Relaxed point defects in Eu2AuPb (P4/mmm)

Each is one defect in a periodic cell, named by the atoms that it adds and removes. Nearby atoms may have rearranged, and its site needn't be the most stable one. Unless it was free, the lattice is the bulk crystal's, which may come from another functional.

One Au vacancy (Au15Eu32Pb16, net moment 0.2 μB), relaxed in r2SCAN:
63
Lattice="7.4886 7.4886 0 14.9772 0 0 14.9772 14.9772 -16.345" pbc="T T T"
Eu 14.958 14.958 -14.477
Eu 18.74 14.958 -14.477
Eu 22.467 14.978 -14.497
Eu 26.209 14.978 -14.497
Eu 18.74 18.74 -14.477
Eu 22.467 18.721 -14.497
Eu 26.209 18.721 -14.497
Eu 29.936 18.74 -14.477
Pb 13.105 13.105 -12.251
Pb 16.849 13.107 -12.26
Pb 20.594 13.105 -12.251
Pb 24.338 13.103 -12.26
Pb 16.849 16.849 -12.291
Pb 20.592 16.849 -12.26
Pb 24.338 16.849 -12.26
Pb 28.084 16.849 -12.26
Eu 11.229 11.229 -10.024
Eu 14.977 11.233 -10.023
Eu 18.722 11.233 -10.023
Eu 22.47 11.229 -10.024
Eu 14.981 14.981 -10.024
Eu 18.717 14.981 -10.024
Eu 22.465 14.977 -10.023
Eu 26.211 14.977 -10.023
Au 9.361 9.361 -8.173
Au 13.103 9.361 -8.173
Au 16.849 9.361 -8.173
Au 20.595 9.361 -8.173
Au 13.105 13.105 -8.173
Au 16.849 13.107 -8.173
Au 20.594 13.105 -8.173
Au 24.338 13.103 -8.173
Eu 7.493 7.493 -6.321
Eu 11.229 7.493 -6.321
Eu 14.977 7.488 -6.322
Eu 18.722 7.488 -6.322
Eu 11.229 11.229 -6.321
Eu 14.977 11.233 -6.322
Eu 18.722 11.233 -6.322
Eu 22.47 11.229 -6.321
Pb 5.616 5.616 -4.094
Pb 9.361 5.618 -4.085
Pb 13.105 5.616 -4.094
Pb 16.849 5.615 -4.085
Pb 9.361 9.361 -4.054
Pb 13.103 9.361 -4.085
Pb 16.849 9.361 -4.085
Pb 20.595 9.361 -4.085
Eu 3.763 3.763 -1.868
Eu 14.958 3.763 -1.868
Eu 7.47 7.47 -1.868
Eu 11.252 7.47 -1.868
Eu 7.49 3.743 -1.848
Eu 11.232 3.743 -1.848
Eu 14.978 7.49 -1.848
Eu 18.721 7.49 -1.848
Au 5.571 1.872 0
Au 9.361 1.872 0
Au 13.15 1.872 0
Au 5.616 5.616 0
Au 13.105 5.616 0
Au 16.849 5.571 0
Au 9.361 5.662 0
